Relaxed structures from a DFT study of AlH(CH3) adsorbed on Al/Ni-terminated NiAl(110) precovered with 12.8 Al per nm²

They can include metastable forms and reference structures, such as a clean host or a free molecule. Learned potentials proposed many of the starting structures, and made any amorphous part.

A slab (Al45CH4Ni32), relaxed in rev-vdW-DF2 with the first 32 atoms held:
82
Lattice="9.9787 0 0 -3.3262 9.408 0 0 0 25" pbc="T T F"
Ni 0 0 6
Al 2.495 0 6
Ni 4.989 0 6
Al 7.484 0 6
Al -0.832 2.352 6
Ni 1.663 2.352 6
Al 4.158 2.352 6
Ni 6.652 2.352 6
Ni -1.663 4.704 6
Al 0.832 4.704 6
Ni 3.326 4.704 6
Al 5.821 4.704 6
Al -2.495 7.056 6
Ni 0 7.056 6
Al 2.495 7.056 6
Ni 4.989 7.056 6
Al 0.832 1.176 8.037
Ni 3.326 1.176 8.037
Al 5.821 1.176 8.037
Ni 8.316 1.176 8.037
Ni 0 3.528 8.037
Al 2.495 3.528 8.037
Ni 4.989 3.528 8.037
Al 7.484 3.528 8.037
Al -0.832 5.88 8.037
Ni 1.663 5.88 8.037
Al 4.158 5.88 8.037
Ni 6.653 5.88 8.037
Ni -1.663 8.232 8.037
Al 0.832 8.232 8.037
Ni 3.326 8.232 8.037
Al 5.821 8.232 8.037
Al -2.483 7.06 10.028
Al -0.832 9.396 10.028
Al 7.489 0.002 10.061
Ni 6.66 2.347 10.064
Al 9.147 2.346 10.061
Ni 1.667 2.35 10.075
Al 4.175 2.356 10.063
Ni -1.646 4.705 10.07
Al 0.852 4.71 10.067
Ni 3.332 4.7 10.097
Al 5.823 4.686 10.063
Ni 0.015 7.046 10.07
Al 2.496 7.034 10.067
Ni 4.992 7.053 10.075
Ni -3.318 9.402 10.075
Ni 1.668 9.392 10.07
Ni 3.314 1.121 12.024
Ni 6.701 5.91 12.024
Ni -1.684 8.246 12.022
Al 0.828 1.178 12.124
Al 5.813 1.171 12.112
Ni 8.319 1.174 12.079
Ni -0.001 3.542 12.075
Al 2.493 3.474 12.12
Ni 4.997 3.522 12.127
Al 7.486 3.537 12.112
Al -0.799 5.895 12.115
Al 4.209 5.899 12.12
Al 0.829 8.197 12.115
Ni 3.313 8.228 12.075
Al 5.818 8.235 12.124
Ni 1.744 5.822 12.164
Al 4.051 2.153 14.129
Al -0.787 2.426 14.119
Al 5.973 4.871 14.129
Al -2.465 6.986 14.096
Al 4.103 9.341 14.118
Al -0.755 9.403 14.096
Al 0.687 4.64 14.166
Al 2.506 7.214 14.166
Al 3.38 4.666 14.445
Al 6.596 2.392 14.673
Al -3.325 9.407 14.705
Al -0.041 7.085 15.092
Al 1.79 5.79 16.355
H 0.352 6.809 16.756
H 3.335 4.651 18.069
C 2.463 5.316 18.139
H 1.679 4.806 18.719
H 2.759 6.223 18.687

A slab (Al45CH4Ni32), relaxed in rev-vdW-DF2 with the first 32 atoms held:
82
Lattice="9.9787 0 0 -3.3262 9.408 0 0 0 25" pbc="T T F"
Ni 0 0 6
Al 2.495 0 6
Ni 4.989 0 6
Al 7.484 0 6
Al -0.832 2.352 6
Ni 1.663 2.352 6
Al 4.158 2.352 6
Ni 6.652 2.352 6
Ni -1.663 4.704 6
Al 0.832 4.704 6
Ni 3.326 4.704 6
Al 5.821 4.704 6
Al -2.495 7.056 6
Ni 0 7.056 6
Al 2.495 7.056 6
Ni 4.989 7.056 6
Al 0.832 1.176 8.037
Ni 3.326 1.176 8.037
Al 5.821 1.176 8.037
Ni 8.316 1.176 8.037
Ni 0 3.528 8.037
Al 2.495 3.528 8.037
Ni 4.989 3.528 8.037
Al 7.484 3.528 8.037
Al -0.832 5.88 8.037
Ni 1.663 5.88 8.037
Al 4.158 5.88 8.037
Ni 6.653 5.88 8.037
Ni -1.663 8.232 8.037
Al 0.832 8.232 8.037
Ni 3.326 8.232 8.037
Al 5.821 8.232 8.037
Ni 0 0 10.012
Al 7.481 0.009 10.03
Al 9.142 2.355 10.041
Ni 4.983 7.047 10.035
Al -2.485 7.056 10.03
Al -0.827 9.404 10.041
Ni 4.991 0.003 10.104
Ni 6.66 2.345 10.086
Ni 1.669 2.36 10.05
Al 4.172 2.368 10.1
Ni -1.661 4.707 10.104
Al 0.842 4.722 10.1
Ni 3.326 4.703 10.077
Al 5.812 4.681 10.088
Al 2.476 7.04 10.088
Ni -0.009 7.06 10.086
Al 0.802 1.135 12.044
Ni 6.713 5.915 12.047
Ni 3.339 8.301 12.047
Al 5.834 8.251 12.019
Ni 3.27 1.132 12.091
Ni 8.276 1.188 12.052
Ni -0.022 3.46 12.091
Al 2.468 3.49 12.098
Al 7.474 3.533 12.144
Al 4.202 5.942 12.087
Ni -1.639 8.198 12.052
Al 0.839 8.224 12.145
Al 5.778 1.202 12.159
Al -0.793 5.849 12.159
Ni 4.95 3.594 12.267
Ni 1.739 5.865 12.265
Al 2.341 0.059 14.137
Al -0.725 2.227 14.137
Al 7.345 7.196 14.1
Al 4.336 9.324 14.099
Al 4.006 2.147 14.216
Al 0.689 4.494 14.215
Al 6.048 4.867 14.158
Al 2.571 7.324 14.158
Al 3.354 4.743 14.468
Al 6.578 2.35 14.707
Al 0.023 6.986 14.708
Al 0.051 0.072 15.561
Al 4.914 6.95 15.61
H 6.649 9.402 17.159
C 4.835 6.841 17.577
H 4.238 5.968 17.883
H 5.844 6.741 18.004
H 4.375 7.746 18

A slab (Al45CH4Ni32), relaxed in rev-vdW-DF2 with the first 32 atoms held:
82
Lattice="9.9787 0 0 -3.3262 9.408 0 0 0 25" pbc="T T F"
Ni 0 0 6
Al 2.495 0 6
Ni 4.989 0 6
Al 7.484 0 6
Al -0.832 2.352 6
Ni 1.663 2.352 6
Al 4.158 2.352 6
Ni 6.652 2.352 6
Ni -1.663 4.704 6
Al 0.832 4.704 6
Ni 3.326 4.704 6
Al 5.821 4.704 6
Al -2.495 7.056 6
Ni 0 7.056 6
Al 2.495 7.056 6
Ni 4.989 7.056 6
Al 0.832 1.176 8.037
Ni 3.326 1.176 8.037
Al 5.821 1.176 8.037
Ni 8.316 1.176 8.037
Ni 0 3.528 8.037
Al 2.495 3.528 8.037
Ni 4.989 3.528 8.037
Al 7.484 3.528 8.037
Al -0.832 5.88 8.037
Ni 1.663 5.88 8.037
Al 4.158 5.88 8.037
Ni 6.653 5.88 8.037
Ni -1.663 8.232 8.037
Al 0.832 8.232 8.037
Ni 3.326 8.232 8.037
Al 5.821 8.232 8.037
Al 9.139 2.339 10.044
Al 5.812 4.694 10.047
Ni 0.003 0.002 10.068
Al 2.493 0.001 10.055
Al 7.49 0.007 10.056
Ni 1.657 2.364 10.086
Al 4.16 2.351 10.05
Ni 6.651 2.353 10.066
Ni -1.657 4.708 10.062
Al 0.852 4.734 10.085
Ni 3.335 4.699 10.053
Al 2.477 7.033 10.096
Al -2.493 7.07 10.052
Ni -0.009 7.063 10.063
Ni 4.978 7.05 10.094
Ni 1.668 9.396 10.074
Ni 0.011 3.479 12.026
Ni 6.612 5.896 12.034
Al 0.854 1.156 12.13
Ni 3.343 1.174 12.077
Al 5.819 1.184 12.118
Ni 8.3 1.208 12.108
Al 2.507 3.541 12.102
Ni 4.989 3.509 12.085
Al 7.49 3.554 12.104
Al -0.854 5.84 12.097
Al 4.109 5.899 12.121
Ni -1.64 8.238 12.097
Al 0.844 8.23 12.102
Ni 3.334 8.273 12.074
Al 5.815 8.251 12.115
Ni 1.599 5.888 12.366
Al 5.807 4.802 14.046
Al 7.414 7 14.046
Al -0.776 2.341 14.1
Al 2.636 0.061 14.18
Al 4.035 2.302 14.164
Al 0.802 4.392 14.16
Al 2.645 7.275 14.233
Al 4.183 9.364 14.168
Al 0.048 6.913 14.562
Al 6.614 2.383 14.73
Al 3.286 4.796 14.779
Al -3.227 9.393 14.833
H 6.772 5.795 15.236
Al -1.526 4.586 15.535
C 8.254 4.691 17.495
H 7.247 4.384 17.816
H -1.55 5.718 17.85
H -0.99 4.03 17.981

A slab (Al45CH4Ni32), relaxed in rev-vdW-DF2 with the first 32 atoms held:
82
Lattice="9.9787 0 0 -3.3262 9.408 0 0 0 25" pbc="T T F"
Ni 0 0 6
Al 2.495 0 6
Ni 4.989 0 6
Al 7.484 0 6
Al -0.832 2.352 6
Ni 1.663 2.352 6
Al 4.158 2.352 6
Ni 6.652 2.352 6
Ni -1.663 4.704 6
Al 0.832 4.704 6
Ni 3.326 4.704 6
Al 5.821 4.704 6
Al -2.495 7.056 6
Ni 0 7.056 6
Al 2.495 7.056 6
Ni 4.989 7.056 6
Al 0.832 1.176 8.037
Ni 3.326 1.176 8.037
Al 5.821 1.176 8.037
Ni 8.316 1.176 8.037
Ni 0 3.528 8.037
Al 2.495 3.528 8.037
Ni 4.989 3.528 8.037
Al 7.484 3.528 8.037
Al -0.832 5.88 8.037
Ni 1.663 5.88 8.037
Al 4.158 5.88 8.037
Ni 6.653 5.88 8.037
Ni -1.663 8.232 8.037
Al 0.832 8.232 8.037
Ni 3.326 8.232 8.037
Al 5.821 8.232 8.037
Al -2.494 7.068 10.028
Al -0.843 9.404 10.028
Ni 4.987 0.002 10.075
Al 7.483 0.021 10.067
Ni 9.964 0.01 10.07
Al 9.127 2.346 10.067
Ni 1.646 2.351 10.07
Al 4.156 2.369 10.063
Ni 6.647 2.356 10.097
Al 0.832 4.709 10.061
Ni 3.319 4.709 10.065
Al 5.804 4.7 10.063
Ni 8.312 4.705 10.075
Ni -0.008 7.062 10.075
Al 2.49 7.053 10.061
Ni 4.985 7.072 10.07
Ni 3.279 1.146 12.024
Ni 6.665 5.935 12.024
Ni -1.642 8.217 12.021
Al 0.8 1.161 12.115
Al 5.771 1.156 12.12
Ni 0.001 3.514 12.075
Al 2.493 3.518 12.112
Ni 4.982 3.533 12.127
Al 7.486 3.582 12.12
Al -0.827 5.878 12.124
Ni 1.66 5.882 12.079
Al 4.166 5.885 12.112
Al 0.835 8.229 12.124
Ni 3.34 8.235 12.075
Al 5.824 8.267 12.115
Ni 8.235 1.233 12.164
Al 2.465 0.069 14.096
Al 4.006 2.184 14.129
Al 0.788 4.63 14.119
Al 5.928 4.903 14.129
Al 2.55 7.122 14.118
Al 7.409 7.061 14.096
Al -0.686 2.415 14.167
Al 4.146 9.25 14.166
Al 6.6 2.389 14.445
Al 3.383 4.663 14.673
Al -0.001 7.057 14.705
Al -3.286 9.379 15.091
Al 8.188 1.264 16.356
H 9.628 0.248 16.756
C 7.513 1.733 18.14
H 6.605 2.349 18.071
H 7.275 0.822 18.709
H 8.276 2.296 18.699

A slab (Al45CH4Ni32), relaxed in rev-vdW-DF2 with the first 32 atoms held:
82
Lattice="9.9787 0 0 -3.3262 9.408 0 0 0 25" pbc="T T F"
Ni 0 0 6
Al 2.495 0 6
Ni 4.989 0 6
Al 7.484 0 6
Al -0.832 2.352 6
Ni 1.663 2.352 6
Al 4.158 2.352 6
Ni 6.652 2.352 6
Ni -1.663 4.704 6
Al 0.832 4.704 6
Ni 3.326 4.704 6
Al 5.821 4.704 6
Al -2.495 7.056 6
Ni 0 7.056 6
Al 2.495 7.056 6
Ni 4.989 7.056 6
Al 0.832 1.176 8.037
Ni 3.326 1.176 8.037
Al 5.821 1.176 8.037
Ni 8.316 1.176 8.037
Ni 0 3.528 8.037
Al 2.495 3.528 8.037
Ni 4.989 3.528 8.037
Al 7.484 3.528 8.037
Al -0.832 5.88 8.037
Ni 1.663 5.88 8.037
Al 4.158 5.88 8.037
Ni 6.653 5.88 8.037
Ni -1.663 8.232 8.037
Al 0.832 8.232 8.037
Ni 3.326 8.232 8.037
Al 5.821 8.232 8.037
Al 4.154 2.361 10.023
Al 0.832 4.697 10.042
Al 5.811 4.71 10.03
Al -2.479 7.061 10.049
Al 2.498 7.056 10.046
Al -0.828 9.386 10.043
Ni 5.013 0.003 10.071
Al 7.51 0.037 10.11
Ni 1.645 2.337 10.058
Al 9.123 2.317 10.117
Ni 6.644 2.365 10.066
Ni 3.316 4.711 10.062
Ni 8.315 4.685 10.074
Ni 0.015 7.04 10.057
Ni 4.993 7.089 10.084
Ni -3.311 9.393 10.064
Ni 3.338 1.188 11.996
Ni 4.956 3.541 11.992
Ni 1.662 5.869 12.039
Ni 6.639 5.88 12.011
Al 0.838 1.175 12.087
Al 5.831 1.167 12.095
Al 2.494 3.521 12.118
Al 7.495 3.54 12.127
Ni 0.023 3.571 12.07
Al -0.844 5.896 12.118
Al 4.162 5.872 12.123
Ni -1.649 8.224 12.075
Al 0.817 8.237 12.115
Ni 3.292 8.194 12.073
Al 5.803 8.249 12.13
Ni 8.328 1.236 12.563
Al 2.598 0.184 14.101
Al 4.145 2.271 14.08
Al 5.897 4.731 14.093
Al 0.823 4.765 14.13
Al 7.356 6.89 14.124
Al 2.456 7.036 14.119
Al -0.419 2.531 14.237
Al 3.955 9.132 14.22
Al 6.756 2.292 14.469
Al 6.658 9.369 14.528
Al 3.381 4.659 14.74
Al -0.12 7.162 14.725
H 8.262 2.587 15.6
Al 8.312 0.928 16.306
C 8.274 1.049 18.266
H 7.31 1.447 18.615
H 9.074 1.709 18.631
H 8.418 0.054 18.714

A slab (Al45CH4Ni32), relaxed in rev-vdW-DF2 with the first 32 atoms held:
82
Lattice="9.9787 0 0 -3.3262 9.408 0 0 0 25" pbc="T T F"
Ni 0 0 6
Al 2.495 0 6
Ni 4.989 0 6
Al 7.484 0 6
Al -0.832 2.352 6
Ni 1.663 2.352 6
Al 4.158 2.352 6
Ni 6.652 2.352 6
Ni -1.663 4.704 6
Al 0.832 4.704 6
Ni 3.326 4.704 6
Al 5.821 4.704 6
Al -2.495 7.056 6
Ni 0 7.056 6
Al 2.495 7.056 6
Ni 4.989 7.056 6
Al 0.832 1.176 8.037
Ni 3.326 1.176 8.037
Al 5.821 1.176 8.037
Ni 8.316 1.176 8.037
Ni 0 3.528 8.037
Al 2.495 3.528 8.037
Ni 4.989 3.528 8.037
Al 7.484 3.528 8.037
Al -0.832 5.88 8.037
Ni 1.663 5.88 8.037
Al 4.158 5.88 8.037
Ni 6.653 5.88 8.037
Ni -1.663 8.232 8.037
Al 0.832 8.232 8.037
Ni 3.326 8.232 8.037
Al 5.821 8.232 8.037
Ni 0 0 10.012
Al 7.481 0.009 10.03
Al 9.142 2.355 10.041
Ni 4.983 7.047 10.035
Al -2.485 7.056 10.03
Al -0.827 9.404 10.041
Ni 4.991 0.003 10.104
Ni 6.66 2.345 10.086
Ni 1.669 2.36 10.05
Al 4.172 2.368 10.1
Ni -1.661 4.707 10.103
Al 0.842 4.722 10.1
Ni 3.326 4.703 10.077
Al 5.812 4.681 10.088
Al 2.476 7.04 10.088
Ni -0.009 7.06 10.086
Al 0.802 1.135 12.044
Ni 6.713 5.915 12.046
Ni 3.339 8.301 12.047
Al 5.834 8.251 12.019
Ni 3.27 1.132 12.091
Ni 8.276 1.188 12.052
Ni -0.023 3.46 12.091
Al 2.468 3.49 12.098
Al 7.474 3.533 12.144
Al 4.202 5.942 12.087
Ni -1.639 8.198 12.052
Al 0.839 8.224 12.144
Al 5.778 1.202 12.159
Al -0.793 5.849 12.159
Ni 4.949 3.594 12.266
Ni 1.738 5.864 12.266
Al 2.341 0.058 14.137
Al -0.725 2.227 14.137
Al 7.346 7.196 14.1
Al 4.335 9.325 14.1
Al 4.006 2.148 14.216
Al 0.69 4.493 14.216
Al 6.049 4.866 14.157
Al 2.572 7.325 14.157
Al 3.354 4.743 14.467
Al 6.578 2.351 14.708
Al 0.024 6.985 14.708
Al 0.052 0.073 15.562
Al 4.915 6.951 15.608
H -3.327 9.406 17.16
C 4.834 6.84 17.575
H 4.2 5.992 17.877
H 5.838 6.693 18
H 4.415 7.762 18.003
